Relaxed crystal structures

Gd2CBr (P63/mmc), relaxed in r2SCAN+rVV10:
{"group": "P6_3/mmc", "cell": {"a": 3.715, "c": 14.198}, "sites": [["Gd", "4f", "1/3", "2/3", 0.0907], ["C", "2a", 0, 0, 0], ["Br", "2d", "1/3", "2/3", 0.75]]}

Gd8C4Br3 (R-3m), relaxed in r2SCAN+rVV10:
{"group": "R-3m", "cell": {"a": 7.43, "c": 20.863}, "sites": [["Gd", "6c", 0, 0, 0.2723], ["Gd", "18h", 0.497, 0.503, 0.2706], ["C", "3a", 0, 0, 0], ["C", "9e", 0.5, 0, 0], ["Br", "9d", 0.5, 0, 0.5]]}

Gd2CBr (R-3m), relaxed in r2SCAN+rVV10:
{"group": "R-3m", "cell": {"a": 3.723, "c": 21.276}, "sites": [["Gd", "6c", 0, 0, 0.2731], ["C", "3a", 0, 0, 0], ["Br", "3b", 0, 0, 0.5]]}

Gd2Fe2Br (P63/mmc), relaxed in r2SCAN+rVV10:
{"group": "P6_3/mmc", "cell": {"a": 3.9, "c": 16.593}, "sites": [["Gd", "4e", 0, 0, 0.1131], ["Fe", "4f", "1/3", "2/3", -0.0091], ["Br", "2c", "1/3", "2/3", 0.25]]}

Gd8Fe8Br3 (P3m1), relaxed in r2SCAN+rVV10:
{"group": "P3m1", "cell": {"a": 7.809, "c": 8.211}, "sites": [["Gd", "1a", 0, 0, 0.23], ["Gd", "1a", 0, 0, 0.7807], ["Gd", "3d", 0.5028, 0.4972, 0.2333], ["Gd", "3d", 0.4991, 0.5009, 0.7762], ["Fe", "1b", "1/3", "2/3", 0.0189], ["Fe", "3d", 0.8332, 0.1668, 0.0158], ["Fe", "1c", "2/3", "1/3", 0.9783], ["Fe", "3d", 0.1662, 0.8338, 0.9947], ["Br", "3d", 0.1666, 0.8334, 0.5019]]}

Gd2O2Br (I4/mmm), relaxed in r2SCAN+rVV10:
{"group": "I4/mmm", "cell": {"a": 4.054, "c": 11.458}, "sites": [["Gd", "4e", 0, 0, 0.3412], ["O", "4d", 0, 0.5, 0.25], ["Br", "2a", 0, 0, 0]]}

Gd8O8Br3 (C2/m), relaxed in r2SCAN+rVV10:
{"group": "C2/m", "cell": {"a": 11.438, "b": 11.437, "c": 6.389, "beta": 116.07}, "sites": [["Gd", "4i", 0.3289, 0, 0.3217], ["Gd", "4i", 0.832, 0, 0.3156], ["Gd", "8j", 0.0802, 0.2476, 0.3173], ["O", "8j", 0.2503, 0.1249, 0.5038], ["O", "4h", 0, 0.1243, 0.5], ["O", "4h", 0, 0.3741, 0.5], ["Br", "2b", 0, 0.5, 0], ["Br", "4e", 0.25, 0.25, 0]]}

Gd8O8Br3 (C2/m), relaxed in r2SCAN+rVV10:
{"group": "C2/m", "cell": {"a": 11.834, "b": 4.037, "c": 16.167, "beta": 103.7}, "sites": [["Gd", "4i", 0.1775, 0.5, 0.1714], ["Gd", "4i", 0.1468, 0.5, 0.9286], ["Gd", "4i", 0.1641, 0.5, 0.4191], ["Gd", "4i", 0.1473, 0.5, 0.6688], ["O", "4i", 0.2645, 0.5, 0.0626], ["O", "4i", 0.2624, 0.5, 0.3147], ["O", "4i", 0.2444, 0.5, 0.5627], ["O", "4i", 0.2293, 0.5, 0.8128], ["Br", "4i", 0.0174, 0, 0.252], ["Br", "2c", 0, 0, 0.5]]}

Gd8C8Br3 (Pmm2), relaxed in r2SCAN+rVV10:
{"group": "Pmm2", "cell": {"a": 3.674, "b": 13.803, "c": 7.4}, "sites": [["Gd", "2g", 0, 0.3393, 0.3616], ["Gd", "2h", 0.5, 0.3401, 0.8612], ["Gd", "2g", 0, 0.147, 0.6417], ["Gd", "2h", 0.5, 0.1501, 0.1384], ["C", "2g", 0, 0.2711, 0.078], ["C", "2h", 0.5, 0.2693, 0.58], ["C", "2g", 0, 0.2199, 0.9208], ["C", "2h", 0.5, 0.2197, 0.4211], ["Br", "1b", 0, 0.5, 0.7048], ["Br", "1d", 0.5, 0.5, 0.2064], ["Br", "1a", 0, 0, 0.3042]]}

Gd8C8Br3 (Pmm2), relaxed in r2SCAN:
{"group": "Pmm2", "cell": {"a": 3.695, "b": 13.955, "c": 7.452}, "sites": [["Gd", "2g", 0, 0.338, 0.3616], ["Gd", "2h", 0.5, 0.3386, 0.8611], ["Gd", "2g", 0, 0.1494, 0.6434], ["Gd", "2h", 0.5, 0.152, 0.1415], ["C", "2g", 0, 0.2705, 0.0792], ["C", "2h", 0.5, 0.2692, 0.581], ["C", "2g", 0, 0.2209, 0.9219], ["C", "2h", 0.5, 0.2208, 0.4221], ["Br", "1b", 0, 0.5, 0.7124], ["Br", "1d", 0.5, 0.5, 0.2133], ["Br", "1a", 0, 0, 0.3]]}
